Relaxed crystal structures

VPd2 (Immm), relaxed in r2SCAN:
{"group": "Immm", "cell": {"a": 2.746, "b": 8.283, "c": 3.805}, "sites": [["V", "2a", 0, 0, 0], ["Pd", "4g", 0, 0.3367, 0]]}

VPd2 (Pnma), relaxed in r2SCAN:
{"group": "Pnma", "cell": {"a": 5.469, "b": 3.905, "c": 8.211}, "sites": [["Pd", "4c", 0.1139, 0.25, 0.2405], ["Pd", "4c", 0.135, 0.25, 0.5801], ["V", "4c", 0.6342, 0.25, 0.5895]]}

Pd2Cu (Pnma), relaxed in r2SCAN:
{"group": "Pnma", "cell": {"a": 5.402, "b": 3.808, "c": 8.09}, "sites": [["Pd", "4c", 0.1146, 0.25, 0.2429], ["Pd", "4c", 0.1335, 0.25, 0.5804], ["Cu", "4c", 0.6283, 0.25, 0.5847]]}

VPd2 (Cmcm), relaxed in r2SCAN:
{"group": "Cmcm", "cell": {"a": 2.752, "b": 14.154, "c": 4.448}, "sites": [["V", "4c", 0, 0.1121, 0.25], ["Pd", "4c", 0, 0.446, 0.25], ["Pd", "4c", 0, 0.7762, 0.25]]}

VPd2 (C2/c), relaxed in r2SCAN:
{"group": "C2/c", "cell": {"a": 8.233, "b": 4.73, "c": 5.405, "beta": 124.09}, "sites": [["V", "4e", 0, 0.0849, 0.25], ["Pd", "8f", 0.3324, 0.0865, 0.247]]}

NiPd2 (Immm), relaxed in r2SCAN:
{"group": "Immm", "cell": {"a": 2.725, "b": 8.299, "c": 3.655}, "sites": [["Ni", "2a", 0, 0, 0], ["Pd", "4g", 0, 0.3398, 0]]}

NiPd2 (Pnma), relaxed in r2SCAN:
{"group": "Pnma", "cell": {"a": 5.376, "b": 3.877, "c": 7.935}, "sites": [["Pd", "4c", 0.0944, 0.25, 0.235], ["Pd", "4c", 0.1427, 0.25, 0.5782], ["Ni", "4c", 0.6397, 0.25, 0.5894]]}
